Relaxed structures: amorphous Hf63Mg37 oxynitride with 50% N

A learned potential made each cell by melting and quenching, and DFT then relaxed it at 0 K.

A cell of the glass, with its volume free (Hf27Mg16N28O28), relaxed in r2SCAN+rVV10:
99
Lattice="10.8332 0 0 0 10.8332 0 0 0 10.8332" pbc="T T T"
Hf 9.041 5.57 0.312
O 1.877 4.907 0.384
O 10.373 3.887 0.745
O 10.136 1.297 0.831
Hf 5.9 6.826 0.978
N 7.463 0.777 1.069
N 5.137 2.911 1.096
Hf 7.888 9.514 1.212
Mg 3.586 4.366 1.314
N 10.225 9.227 1.266
N 7.938 7.124 1.352
Mg 4.254 9.61 1.376
O 7.734 4.006 1.499
Hf 1.195 1.715 1.629
O 10.462 6.378 1.644
Hf 1.051 7.919 1.88
Hf 8.788 2.338 1.974
O 5.809 8.646 2.14
O 4.879 5.706 2.325
O 4.065 0.394 2.414
Hf 5.724 1.478 2.386
Hf 0.603 4.655 2.475
O 2.936 8.659 2.471
N 2.121 3.274 2.699
Mg 6.165 4.348 2.871
N 1.191 0.298 3.043
O 1.891 6.279 3.131
Hf 9.061 7.3 3.156
N 8.224 9.426 3.226
N 10.255 2.92 3.322
Mg 3.765 7.002 3.322
Hf 10.2 10.066 3.359
O 7.535 1.812 3.599
N 10.809 8.262 3.728
O 5.17 2.891 3.781
Hf 2.926 10.295 3.958
O 10.212 5.593 4.066
Hf 6.326 8.851 4.326
Mg 3.354 3.024 4.355
O 7.233 4.601 4.504
Hf 0.708 1.709 4.671
O 7.757 7.268 4.669
Mg 0.931 6.956 4.811
N 4.865 10.233 4.82
Hf 9.156 4.083 4.957
N 5.028 7.171 4.972
N 10.241 0.314 5.221
Mg 8.26 0.708 5.194
Mg 6.471 2.879 5.194
N 2.663 1.218 5.274
O 2.257 8.797 5.318
O 3.087 4.403 5.807
O 7.454 9.835 5.759
O 0.073 3.251 6.009
O 8.201 2.517 6.144
Hf 7.044 6.121 6.174
Hf 3.819 6.324 6.306
Hf 4.269 0.459 6.437
O 5.312 2.195 6.586
N 8.777 5.13 6.7
N 1.322 6.519 6.77
Hf 1.356 4.495 7.016
N 5.349 5.282 7.204
Mg 10.33 0.154 7.254
Hf 1.939 8.643 7.293
Mg 4.327 3.557 7.649
Hf 7.45 9.594 7.709
O 8.47 0.528 7.841
Mg 10.043 6.247 7.836
N 6.979 7.531 7.808
Hf 9.383 3.106 7.868
N 2.998 10.374 7.873
N 5.765 10.595 7.987
Mg 6.594 1.689 8.072
N 3.647 7.512 8.186
N 0.345 9.462 8.3
O 2.575 3.964 8.537
N 10.768 4.468 8.54
N 10.669 1.677 8.783
Hf 5.434 6.448 8.866
Hf 4.47 9.479 9.007
Mg 1.551 0.453 9.109
O 5.201 2.697 9.2
N 8.029 2.663 9.413
N 9.638 6.843 9.699
Mg 7.776 7.597 9.7
Hf 1.056 3.489 9.949
N 8.462 9.58 9.887
Hf 8.973 0.863 9.953
Mg 2.539 6.38 10.009
Hf 10.459 8.64 10.053
N 6.947 5.587 10.233
O 5.734 8.188 10.267
Hf 6.511 3.566 10.497
Mg 4.082 1.686 10.552
N 2.068 1.765 10.637
O 4.349 5.908 10.589
O 4.177 10.556 10.587
O 1.519 7.906 10.721

A cell of the glass, with its volume free (Hf27Mg16N28O28), relaxed in r2SCAN+rVV10:
99
Lattice="10.7938 0 0 0 10.7938 0 0 0 10.7938" pbc="T T T"
N 7.038 10.535 0.006
Mg 7.212 4.673 0.09
Hf 3.994 5.78 0.165
Hf 4.98 2.67 0.338
Mg 1.121 5.202 0.427
N 7.333 7.322 0.355
N 10.184 9.139 0.521
Hf 3.23 10.731 0.493
N 9.368 1.319 0.621
Hf 5.892 8.786 1.088
Hf 0.23 0.096 1.183
O 0.091 6.662 1.172
O 2.69 4.586 1.332
O 5.592 4.519 1.355
Hf 9.923 3.012 1.53
N 3.529 1.775 1.584
Mg 8.797 6.527 1.638
N 4.456 7.217 1.647
Hf 7.679 0.545 1.686
O 8.365 4.496 1.731
N 1.866 9.558 1.76
N 6.143 1.856 1.958
N 4.505 10.028 2.113
N 0.677 2.066 2.527
Hf 0.224 8.204 2.531
O 7.252 9.64 2.642
Hf 2.465 3.149 2.794
Hf 3.383 8.466 2.863
Hf 6.946 3.434 2.976
O 8.532 2.232 3.093
Mg 5.123 5.841 3.053
Hf 4.659 0.921 3.222
O 9.269 7.568 3.208
O 10.401 10.358 3.314
N 1.704 7.508 3.829
O 3.928 4.472 3.909
O 6.751 5.206 4.071
Mg 8.208 8.848 4.158
Hf 1.101 0.844 4.314
Mg 9.189 0.908 4.308
N 2.983 1.706 4.344
O 1.325 4.325 4.278
O 4.323 7.195 4.4
O 6.025 2.215 4.568
Hf 2.644 5.828 4.868
N 4.96 10.236 4.957
N 10.566 1.832 5.513
Mg 4.534 3.385 5.571
N 8.071 10.71 5.632
Mg 1.432 8.312 5.681
O 1.801 10.253 5.749
Hf 0.167 3.843 5.923
Hf 7.34 5.617 5.946
O 8.197 7.644 5.857
Hf 6.14 0.75 5.998
O 0.998 6.067 6.136
Hf 4.821 8.366 6.066
Mg 3.357 0.488 6.209
N 9.235 4.88 6.375
Mg 10.031 6.838 6.527
O 6.154 4.133 6.718
O 3.355 4.886 6.655
N 10.6 8.775 6.736
O 5.935 6.846 6.85
O 3.027 7.598 6.8
O 4.552 1.862 6.879
Mg 9.099 1.396 6.97
Hf 8.687 9.33 7.046
N 4.578 9.681 7.613
Hf 0.862 10.277 7.72
Mg 4.908 5.209 7.847
O 6.983 1.116 7.947
O 1.857 1.291 7.929
N 0.903 3.883 7.912
Hf 1.771 5.696 8.006
O 9.822 0.08 8.306
Mg 7.071 3.232 8.252
Mg 3.485 2.316 8.459
N 9.224 2.689 8.463
N 10.66 6.561 8.64
N 7.424 8.968 8.588
Hf 9.582 4.755 8.692
N 7.614 5.227 8.903
Hf 3.537 8.302 8.91
Hf 5.803 10.475 9.08
Hf 0.312 2.282 9.218
Hf 6.808 7.077 9.152
N 1.742 9.239 9.211
N 4.845 6.642 9.297
O 4.147 3.937 9.596
Mg 8.194 1.359 9.71
O 4.418 1.161 9.823
N 2.263 6.513 9.983
Hf 0.561 7.815 10.117
O 6.814 2.817 10.195
N 4.568 9.321 10.35
Mg 8.437 9.089 10.411
O 1.379 0.954 10.574
N 10.61 3.858 10.552

A cell of the glass, with its volume free (Hf27Mg16N28O28), relaxed in r2SCAN+rVV10:
99
Lattice="10.7567 0 0 0 10.7567 0 0 0 10.7567" pbc="T T T"
N 7.285 1.274 0.34
N 9.223 9.238 0.629
O 1.321 0.41 0.728
Mg 5.957 10.43 0.745
Mg 5.592 2.337 0.927
Hf 3.131 4.419 0.895
Hf 3.154 7.627 0.937
O 1.191 8.204 0.86
Hf 8.805 2.473 1.013
N 4.103 9.429 1.038
Hf 6.293 5.229 1.091
Hf 3.187 0.507 1.339
N 4.459 6.046 1.547
O 9.519 6.555 1.662
Hf 7.974 7.906 1.716
Hf 10.663 10.148 1.808
O 1.807 5.519 1.893
O 7.881 4.071 2.063
O 5.15 0.909 2.19
N 2.894 2.89 2.34
O 6.663 9.469 2.305
O 10.454 3.438 2.395
Mg 0.659 7.02 2.378
N 9.302 0.697 2.523
O 5.489 3.592 2.647
O 6.711 6.396 2.811
Mg 9.429 5.098 2.967
O 3.222 7.877 3.064
N 0.391 8.928 3.334
Hf 4.721 9.546 3.295
Hf 1.4 4.099 3.447
N 3.04 0.091 3.474
Hf 4.545 6.407 3.608
Hf 4.296 2.041 3.727
Hf 7.72 10.745 3.73
Mg 9.966 2.057 3.822
O 8.345 8.342 3.788
Hf 6.978 3.897 4.047
N 0.33 5.832 4.186
O 8.019 2.135 4.291
Mg 10.062 7.698 4.47
O 5.644 0.23 4.578
N 5.402 8.044 4.646
Hf 1.706 9.728 4.623
O 3.175 5.285 4.737
N 8.433 5.261 4.806
N 0.435 3.066 5.021
Hf 7.234 7.1 4.981
O 5.777 5.42 5.11
N 5.802 2.802 5.372
Mg 1.777 6.658 5.533
N 3.276 2.425 5.585
N 8.331 10.636 5.612
Hf 10.205 4.541 5.937
N 2.589 8.528 5.995
Hf 4.38 4.151 6.106
N 0.895 0.137 6.213
O 10.336 8.354 6.191
Mg 4.734 1.021 6.33
Hf 7.526 1.732 6.4
Mg 4.58 8.383 6.516
Hf 1.523 2.091 6.617
Mg 7.295 5.056 6.812
N 8.489 3.476 6.925
Hf 9.716 10.099 6.94
O 0.667 5.888 6.964
N 7.691 7.026 7.034
O 4.375 10.123 7.394
Mg 9.776 7.132 7.551
Hf 2.292 10.008 7.606
O 5.719 4.513 7.748
O 3.218 4.615 7.817
O 5.925 1.673 7.88
N 0.444 3.416 7.906
N 8.765 0.956 8.055
N 2.442 1.212 8.309
O 5.183 7.446 8.269
Hf 9.42 2.836 8.642
N 9.037 8.936 8.682
Hf 1.324 5.145 8.827
Hf 7.135 7.911 8.879
O 1.108 9.207 8.908
Mg 5.135 0.22 8.951
Hf 4.525 5.7 9.024
Mg 6.536 3.24 9.103
Mg 3.594 2.666 9.196
N 10.456 6.312 9.418
O 6.546 9.772 9.648
Mg 1.161 1.65 9.922
Hf 8.441 10.725 9.867
N 2.831 6.207 10.016
N 8.33 3.802 10.118
Hf 10.622 8.217 10.054
O 2.02 3.497 10.179
O 9.979 1.524 10.345
N 5.062 4.07 10.435
O 4.328 1.267 10.482
Mg 9.039 5.611 10.618
N 7.19 6.78 10.684

A cell of the glass, with its volume free (Hf27Mg16N28O28), relaxed in r2SCAN+rVV10:
99
Lattice="10.8255 0 0 0 10.8255 0 0 0 10.8255" pbc="T T T"
N 10.498 6.824 0.042
Hf 6.538 10.088 0.126
N 7.82 5.543 0.35
Hf 0.743 1.383 0.366
Hf 4.185 1.398 0.457
N 0.218 10.157 0.454
N 10.761 3.478 0.607
Hf 2.891 6.011 0.63
N 8.299 9.183 0.734
N 4.742 5.47 1.276
Mg 5.414 7.392 1.349
N 2.503 0.799 1.461
O 8.395 1.092 1.638
Mg 2.257 9.361 1.592
N 5.519 0.295 1.654
N 6.536 3.371 1.805
Hf 10.717 5.583 1.754
Hf 9.605 10.353 2.007
O 3.95 8.417 2.303
O 0.04 1.281 2.424
Mg 9.549 2.681 2.356
Hf 7.551 5.084 2.388
N 1.806 5.752 2.41
Hf 6.739 1.586 2.843
O 6.699 7.106 2.784
N 9.401 4.574 3.048
Mg 4.998 4.276 3.157
O 9.986 7.091 3.233
Hf 1.821 0.798 3.34
Mg 8.187 8.121 3.411
N 1.295 9.644 3.415
Hf 4.96 9.886 3.397
Mg 3.048 7.22 3.612
N 9.228 9.72 3.853
O 8.267 1.96 4.212
Mg 2.148 4.625 4.157
N 3.64 0.231 4.298
N 5.406 2.58 4.271
O 4.038 5.634 4.338
O 2.335 2.617 4.391
N 6.966 4.888 4.372
Hf 0.077 8.396 4.525
N 6.533 10.674 4.497
Hf 5.954 6.621 4.863
Hf 9.11 5.483 4.996
N 4.82 8.481 5.019
O 7.93 7.262 5.266
O 2.048 7.782 5.27
Mg 2.629 9.648 5.346
Hf 8.666 0.235 5.417
Hf 3.982 1.877 5.459
O 0.714 4.371 5.523
Hf 7.005 3.124 5.554
Mg 1.213 2.458 6.066
O 10.289 9.57 6.118
N 10.353 6.831 6.19
Hf 5.792 9.873 6.246
N 10.3 1.407 6.341
N 8.617 4.217 6.491
Mg 3.662 7.177 6.459
N 2.077 0.423 6.583
O 5.602 6.337 6.758
O 7.665 9.583 6.759
N 7.655 1.543 6.914
O 4.894 0.772 7.143
Hf 0.705 5.486 7.11
O 2.98 2.827 7.25
O 5.731 3.435 7.172
Hf 8.964 8.038 7.186
O 2.608 5.847 7.387
Hf 9.315 2.612 7.638
Hf 0.305 10.679 7.56
O 4.492 8.601 7.722
Mg 7.035 5.044 7.805
Mg 3.931 4.498 8.171
Hf 3.081 0.988 8.277
Hf 6.384 1.859 8.48
O 10.691 4.168 8.472
N 7.951 6.892 8.503
Mg 5.911 7.245 8.55
N 10.017 9.053 8.713
O 1.963 9.987 8.892
O 10.401 1.191 9.144
O 5.483 5.402 9.126
O 7.782 3.3 9.157
O 7.366 0.377 9.53
Hf 3.853 9.016 9.564
N 4.481 0.122 9.798
Mg 1.228 3.747 9.81
O 2.243 1.982 9.9
O 2.744 4.827 9.934
Mg 9.208 10.557 9.865
O 5.068 2.765 9.977
Hf 0.63 8.563 10.108
Mg 9.233 4.256 10.197
Hf 8.521 7.325 10.428
N 5.668 8.341 10.365
Hf 5.963 4.45 10.791
N 2.554 7.971 10.783

A cell of the glass, with its volume free (Hf27Mg16N28O28), relaxed in r2SCAN+rVV10:
99
Lattice="10.8677 0 0 0 10.8677 0 0 0 10.8677" pbc="T T T"
O 5.444 8.753 0.029
Hf 9.257 1.152 0.225
N 9.026 5.82 0.226
Hf 0.682 9.606 0.268
O 2.782 8.007 0.565
O 10.685 2.565 0.714
N 8.117 2.971 0.691
O 2.545 10.771 0.828
O 7.349 0.263 0.919
Hf 4.42 4.188 0.929
Mg 4.634 7.12 0.881
N 5.249 2.208 1.038
N 0.791 5.119 1.199
N 2.772 2.937 1.428
N 10.399 0.011 1.507
Hf 6.394 9.441 1.62
Mg 9.425 7.141 1.716
Hf 9.742 4.12 1.808
O 0.328 8.2 1.818
Hf 1.802 6.654 1.981
O 8.139 8.513 1.983
N 3.636 5.747 2.102
Hf 3.723 1.2 2.18
Hf 6.7 2.606 2.474
N 6.17 4.54 2.453
O 4.767 10.258 2.494
Mg 0.47 1.37 2.718
Mg 9.217 9.948 2.709
N 5.652 7.783 2.939
O 9.283 5.758 3.134
Mg 2.137 3.571 3.211
O 0.211 3.342 3.257
O 8.562 3.044 3.461
O 2.323 1.556 3.596
Hf 5.002 5.846 3.634
Mg 0.808 8.662 3.753
N 5.325 1.845 3.85
Mg 7.519 8.286 3.922
Mg 7.731 4.794 3.991
N 1.121 6.667 4.041
O 7.757 10.292 3.982
Hf 4.243 8.969 4.061
O 2.372 9.636 4.235
O 9.844 8.67 4.349
O 3.428 4.367 4.457
N 10.62 0.93 4.737
Mg 6.481 0.478 5.038
Hf 10.092 3.008 5.031
O 3.936 7.148 5.031
Mg 1.845 0.486 5.144
Hf 9.995 6.4 5.128
N 6.062 4.726 5.282
O 7.913 7.082 5.273
Hf 4.833 3.156 5.481
Hf 2.2 5.722 5.478
O 5.185 9.885 5.506
Hf 9.503 10.344 5.547
N 8.887 4.681 5.703
N 0.597 4.502 5.983
Hf 7.212 5.802 6.608
O 7.98 0.092 6.679
O 5.793 1.637 6.675
Mg 4.043 7.529 7.033
N 2.742 0.771 7.056
O 9.579 2.529 7.128
N 10.709 9.82 7.129
N 3.757 3.815 7.242
N 2.179 6.758 7.299
N 9.974 6.823 7.3
Hf 4.595 10.743 7.308
Mg 7.684 1.884 7.532
Hf 9.942 4.473 7.598
N 5.625 6.498 7.7
Hf 0.727 8.077 7.99
Hf 0.961 0.301 8.243
Mg 2.117 4.916 8.174
N 4.376 9.051 8.316
Hf 3.38 2.279 8.546
N 8.118 5.112 8.523
Mg 8.78 10.254 8.463
Hf 5.012 4.862 8.733
O 7.789 8.632 8.989
Hf 8.943 7.074 9.138
Mg 5.949 8.008 9.051
O 6.204 3.208 9.161
O 0.452 4.631 9.153
N 1.776 9.656 9.225
N 4.592 0.706 9.346
O 7.975 1.017 9.309
O 1.528 2.045 9.267
O 10.344 0.049 9.734
N 3.288 4.181 9.856
N 10.697 7.911 9.87
Hf 3.601 9.685 10.16
Hf 6.23 1.504 10.287
Hf 7.484 4.648 10.504
Mg 0.137 6.016 10.462
N 5.612 5.625 10.596
Hf 1.518 3.459 10.846

A cell of the glass, with its volume free (Hf27Mg16N28O28), relaxed in r2SCAN+rVV10:
99
Lattice="10.8871 0 0 0 10.8871 0 0 0 10.8871" pbc="T T T"
N 4.897 2.04 0.206
O 6.935 4.224 0.244
O 2.62 10.364 0.246
Mg 3.224 3.197 0.446
O 9.526 4.861 0.387
N 2.15 7.645 0.396
Mg 8.746 8.83 0.662
Mg 0.349 4.007 0.85
O 7.729 1.764 0.949
O 7.557 7.293 1.033
N 5.623 10.136 1.041
Hf 5.749 8.081 1.135
Hf 9.795 0.933 1.364
Hf 3.015 6.017 1.351
Hf 3.858 0.326 1.499
Hf 5.98 3.168 1.709
Mg 8.115 5.5 1.702
Hf 1.606 9.19 1.852
O 10.235 2.787 2.041
N 4.257 4.234 2.129
N 8.723 10.178 2.102
O 2.788 1.886 2.258
N 0.409 10.801 2.271
N 1.508 4.803 2.356
N 4.479 7.118 2.367
Mg 6.864 10.653 2.6
O 6.82 4.574 3.014
N 3.063 10.006 2.954
O 6.115 1.619 3.148
O 0.275 8.163 3.189
Hf 2.771 3.577 3.39
N 9.354 5.534 3.377
Mg 5.1 5.575 3.623
Mg 1.731 0.641 3.68
Hf 10.673 3.906 3.692
Hf 9.956 9.843 3.731
Mg 4.244 8.672 3.866
O 6.137 9.315 3.902
Hf 10.296 6.911 4.548
N 1.163 2.513 4.609
Hf 7.961 4.841 4.743
N 8.565 0.336 4.753
Hf 7.168 1.787 4.829
N 9.066 3.061 4.83
N 3.449 4.523 5.155
O 0.571 5.279 5.201
O 3.435 7.525 5.246
N 8.989 8.478 5.162
N 0.497 10.603 5.248
O 6.152 5.786 5.361
Hf 10.303 1.448 5.538
Hf 7.213 9.595 5.545
O 6.102 0.558 6.048
Hf 2.307 6.142 5.957
O 6.796 3.384 6.066
N 8.941 5.977 6.226
O 0.636 7.652 6.219
O 3.511 10.169 6.237
Mg 2.362 2.839 6.398
Hf 4.966 4.343 6.632
N 6.094 8.295 6.922
Mg 4.068 8.403 6.88
Hf 1.554 10.132 6.945
Hf 7.086 6.455 7.145
Mg 10.478 4.964 7.184
Hf 9.701 8.214 7.165
Hf 4.466 0.697 7.36
O 8.215 9.889 7.442
N 9.934 1.702 7.501
Mg 8.2 3.011 7.511
N 4.311 2.722 7.569
O 1.162 3.829 7.618
O 3.324 5.879 7.672
N 2.08 1.036 7.767
N 6.002 5.158 8.251
O 2.657 8.692 8.367
N 10.817 9.589 8.38
N 8.244 7.443 8.616
O 9.19 4.29 8.721
N 0.324 6.369 8.729
Hf 6.737 8.992 8.746
Hf 9.338 0.153 8.764
Hf 0.739 2.186 8.772
N 5.27 10.551 8.927
Mg 2.02 4.962 9.035
N 7.318 2.062 9.095
Mg 4.599 6.208 9.233
Mg 5.625 3.368 9.342
Hf 1.021 8.083 9.591
Hf 9.474 6.229 9.77
Mg 3.781 9.389 9.87
O 5.272 7.907 10.026
O 7.96 10.096 10.09
N 10.126 1.458 10.256
O 1.509 3.377 10.293
Hf 6.363 0.714 10.431
Hf 8.518 3.099 10.39
O 3.518 5.122 10.446
O 10.213 7.879 10.751
